Relaxed structures from a DFT study of these cases:
- the reaction Cu* + 2 HCl(g) + pyridine(g) → CuCl2(py)(g) + H2(g) (py = pyridine) at the added Cu atom (originally bonded to 3 Cu) on Cu(111) with an adatom
- the reaction CuCl2(py)* → CuCl2(py)(g) (py = pyridine) at the added Cu atom (originally bonded to 3 Cu) on Cu(111) with an adatom
- the reaction CuCl2* + pyridine(g) → CuCl2(py)* (py = pyridine) at the added Cu atom (originally bonded to 3 Cu) on Cu(111) with an adatom
- the added Cu atom (originally bonded to 3 Cu) carrying 2 Cl and 1 py (py = pyridine) on Cu(111) with an adatom
- the etch reaction Cu(s) + 2 HCl(g) + pyridine(g) → CuCl2(py)(g) + H2(g) (py = pyridine) of bulk Cu (Fm-3m)
- the added Cu atom (originally bonded to 3 Cu) carrying 2 Cl on Cu(111) with an adatom

They can include metastable forms and reference structures, such as a clean host or a free molecule. Learned potentials proposed many of the starting structures, and made any amorphous part.

A slab (C5Cl2Cu76H5N), relaxed in r2SCAN+rVV10 with the first 25 atoms held:
89
Lattice="12.5875 0 0 6.2938 10.9011 0 0 0 25" pbc="T T F"
Cu 1.259 0.727 6
Cu 3.776 0.727 6
Cu 6.294 0.727 6
Cu 8.811 0.727 6
Cu 11.329 0.727 6
Cu 2.518 2.907 6
Cu 5.035 2.907 6
Cu 7.553 2.907 6
Cu 10.07 2.907 6
Cu 12.588 2.907 6
Cu 3.776 5.087 6
Cu 6.294 5.087 6
Cu 8.811 5.087 6
Cu 11.329 5.087 6
Cu 13.846 5.087 6
Cu 5.035 7.267 6
Cu 7.553 7.267 6
Cu 10.07 7.267 6
Cu 12.588 7.267 6
Cu 15.105 7.267 6
Cu 6.294 9.448 6
Cu 8.811 9.448 6
Cu 11.329 9.448 6
Cu 13.846 9.448 6
Cu 16.364 9.448 6
Cu 2.521 1.454 8.022
Cu 5.029 1.45 8.02
Cu 7.552 1.452 8.026
Cu 10.071 1.457 8.03
Cu 12.593 1.452 8.024
Cu 3.782 3.638 8.04
Cu 6.293 3.641 8.042
Cu 8.796 3.639 8.036
Cu 11.334 3.63 8.015
Cu 13.851 3.635 8.02
Cu 10.074 5.821 8.038
Cu 15.102 5.813 8.025
Cu 8.814 7.997 8.041
Cu 13.847 7.992 8.028
Cu 16.364 7.995 8.029
Cu 7.552 10.178 8.022
Cu 10.069 10.164 8.048
Cu 12.585 10.174 8.026
Cu 15.106 10.174 8.029
Cu 17.625 10.173 8.027
Cu 5.046 5.813 8.057
Cu 7.553 5.82 8.063
Cu 12.571 5.823 8.061
Cu 6.293 7.974 8.061
Cu 11.321 7.987 8.062
Cu 6.284 2.151 10.041
Cu 10.097 4.32 10.019
Cu 8.816 6.567 10.049
Cu 7.534 8.759 10.048
Cu 2.512 0.015 10.064
Cu 5.039 0.005 10.066
Cu 7.556 -0.001 10.064
Cu 10.071 0.004 10.062
Cu 12.585 0.008 10.063
Cu 1.266 2.181 10.056
Cu 3.772 2.174 10.063
Cu 8.81 2.165 10.062
Cu 11.346 2.168 10.053
Cu 5.006 4.343 10.085
Cu 7.556 4.324 10.086
Cu 12.606 4.344 10.053
Cu 15.1 4.36 10.064
Cu 11.359 6.525 10.145
Cu 13.856 6.542 10.068
Cu 6.276 6.572 10.149
Cu 16.339 6.552 10.052
Cu 12.613 8.737 10.053
Cu 15.106 8.728 10.066
Cu 17.607 8.739 10.069
Cu 10.073 8.761 10.106
Cu 8.926 5.096 12.057
Cl 6.569 5.326 12.214
Cl 10.1 7.096 12.206
H 7.709 2.67 13.083
N 9.58 3.541 13.074
H 11.523 4.239 13.105
C 8.767 2.482 13.231
C 10.901 3.362 13.245
C 9.241 1.219 13.544
H 8.544 0.396 13.637
C 11.451 2.129 13.557
C 10.608 1.034 13.701
H 12.524 2.033 13.661
H 11.011 0.052 13.918

A slab (C5Cl2Cu76H5N), relaxed in r2SCAN+rVV10 with the first 25 atoms held:
89
Lattice="12.5875 0 0 6.2938 10.9011 0 0 0 25" pbc="T T F"
Cu 1.259 0.727 6
Cu 3.776 0.727 6
Cu 6.294 0.727 6
Cu 8.811 0.727 6
Cu 11.329 0.727 6
Cu 2.518 2.907 6
Cu 5.035 2.907 6
Cu 7.553 2.907 6
Cu 10.07 2.907 6
Cu 12.588 2.907 6
Cu 3.776 5.087 6
Cu 6.294 5.087 6
Cu 8.811 5.087 6
Cu 11.329 5.087 6
Cu 13.846 5.087 6
Cu 5.035 7.267 6
Cu 7.553 7.267 6
Cu 10.07 7.267 6
Cu 12.588 7.267 6
Cu 15.105 7.267 6
Cu 6.294 9.448 6
Cu 8.811 9.448 6
Cu 11.329 9.448 6
Cu 13.846 9.448 6
Cu 16.364 9.448 6
Cu 2.521 1.454 8.022
Cu 5.029 1.45 8.02
Cu 7.552 1.452 8.026
Cu 10.071 1.457 8.029
Cu 12.593 1.452 8.024
Cu 3.783 3.638 8.04
Cu 6.293 3.642 8.042
Cu 8.796 3.639 8.036
Cu 11.334 3.63 8.015
Cu 13.852 3.635 8.02
Cu 10.074 5.82 8.038
Cu 15.103 5.812 8.025
Cu 8.814 7.997 8.041
Cu 13.847 7.992 8.028
Cu 16.364 7.995 8.029
Cu 7.552 10.178 8.022
Cu 10.07 10.164 8.047
Cu 12.585 10.174 8.026
Cu 15.105 10.174 8.029
Cu 17.625 10.173 8.026
Cu 5.046 5.813 8.057
Cu 7.554 5.82 8.064
Cu 12.571 5.822 8.06
Cu 6.293 7.974 8.061
Cu 11.321 7.987 8.062
Cu 6.284 2.151 10.041
Cu 10.097 4.32 10.02
Cu 7.533 8.759 10.048
Cu 2.511 0.015 10.063
Cu 5.039 0.005 10.066
Cu 7.556 -0.001 10.064
Cu 10.071 0.003 10.061
Cu 12.585 0.008 10.063
Cu 1.265 2.18 10.056
Cu 3.772 2.174 10.063
Cu 8.81 2.164 10.062
Cu 11.345 2.168 10.052
Cu 5.006 4.343 10.086
Cu 7.556 4.324 10.086
Cu 12.605 4.344 10.053
Cu 15.099 4.36 10.064
Cu 11.359 6.525 10.143
Cu 13.856 6.542 10.068
Cu 6.276 6.572 10.147
Cu 8.816 6.567 10.051
Cu 16.338 6.552 10.052
Cu 12.613 8.737 10.053
Cu 15.106 8.728 10.066
Cu 17.607 8.739 10.068
Cu 10.073 8.762 10.104
Cu 8.925 5.095 12.057
Cl 6.563 5.32 12.21
Cl 10.092 7.099 12.206
H 7.705 2.668 13.076
N 9.577 3.54 13.072
H 11.519 4.239 13.11
C 8.763 2.482 13.23
C 10.897 3.362 13.25
C 9.236 1.22 13.55
H 8.539 0.397 13.645
C 11.445 2.13 13.567
C 10.602 1.036 13.712
H 12.518 2.035 13.675
H 11.004 0.055 13.934

A slab (C5Cl2Cu76H5N), relaxed in r2SCAN+rVV10 with the first 25 atoms held:
89
Lattice="12.5875 0 0 6.2938 10.9011 0 0 0 25" pbc="T T F"
Cu 1.259 0.727 6
Cu 3.776 0.727 6
Cu 6.294 0.727 6
Cu 8.811 0.727 6
Cu 11.329 0.727 6
Cu 2.518 2.907 6
Cu 5.035 2.907 6
Cu 7.553 2.907 6
Cu 10.07 2.907 6
Cu 12.588 2.907 6
Cu 3.776 5.087 6
Cu 6.294 5.087 6
Cu 8.811 5.087 6
Cu 11.329 5.087 6
Cu 13.846 5.087 6
Cu 5.035 7.267 6
Cu 7.553 7.267 6
Cu 10.07 7.267 6
Cu 12.588 7.267 6
Cu 15.105 7.267 6
Cu 6.294 9.448 6
Cu 8.811 9.448 6
Cu 11.329 9.448 6
Cu 13.846 9.448 6
Cu 16.364 9.448 6
Cu 2.519 1.454 8.023
Cu 5.029 1.452 8.021
Cu 7.549 1.453 8.027
Cu 10.07 1.453 8.027
Cu 12.591 1.453 8.023
Cu 3.773 3.636 8.026
Cu 6.289 3.636 8.023
Cu 8.811 3.633 8.018
Cu 11.328 3.636 8.028
Cu 13.846 3.636 8.021
Cu 10.074 5.82 8.046
Cu 15.108 5.812 8.024
Cu 8.816 7.997 8.047
Cu 13.847 7.991 8.028
Cu 16.365 7.993 8.032
Cu 7.552 10.177 8.025
Cu 12.585 10.176 8.027
Cu 15.105 10.173 8.028
Cu 17.625 10.171 8.029
Cu 5.055 5.819 8.066
Cu 7.553 5.826 8.061
Cu 12.571 5.825 8.059
Cu 6.295 7.972 8.067
Cu 11.321 7.991 8.059
Cu 10.069 10.157 8.059
Cu 11.337 2.169 10.046
Cu 7.543 4.309 10.031
Cu 12.624 8.742 10.046
Cu 7.532 8.764 10.046
Cu 2.507 0.023 10.067
Cu 5.044 0.016 10.061
Cu 7.558 0.004 10.066
Cu 10.07 0.002 10.063
Cu 12.581 0.01 10.063
Cu 3.77 2.179 10.061
Cu 6.285 2.166 10.053
Cu 8.809 2.165 10.059
Cu 13.847 2.184 10.057
Cu 5.012 4.335 10.057
Cu 10.064 4.329 10.055
Cu 12.596 4.344 10.06
Cu 15.1 4.358 10.059
Cu 11.37 6.521 10.133
Cu 13.865 6.539 10.063
Cu 16.35 6.542 10.058
Cu 8.813 6.551 10.055
Cu 15.11 8.725 10.067
Cu 17.607 8.735 10.065
Cu 10.072 8.772 10.128
Cu 6.29 6.54 10.199
Cu 8.653 5.108 12.075
Cl 10.205 7.351 12.075
Cl 6.685 6.092 12.459
N 9.778 3.847 13.049
H 11.45 5.058 13.032
H 8.224 2.487 13.125
C 11.096 4.052 13.223
C 9.289 2.613 13.276
C 11.962 3.038 13.597
C 10.093 1.552 13.652
H 13.019 3.252 13.697
H 9.65 0.576 13.798
C 11.458 1.762 13.804
H 12.116 0.943 14.069

A molecule (C5Cl2CuH5N, net moment 1 μB), relaxed in r2SCAN+rVV10:
14
C5Cl2CuH5N
Cu 0.316 -2.022 -1.733
Cl 0.636 -1.14 -3.626
Cl 0.137 -3.803 -0.611
N 0.087 -0.557 -0.477
C -0.26 -0.805 0.797
C -0.431 0.215 1.715
C -0.239 1.528 1.31
C 0.12 1.777 -0.007
C 0.273 0.712 -0.876
H -0.39 -1.848 1.054
H -0.71 -0.028 2.731
H -0.366 2.344 2.01
H 0.28 2.783 -0.369
H 0.546 0.843 -1.915
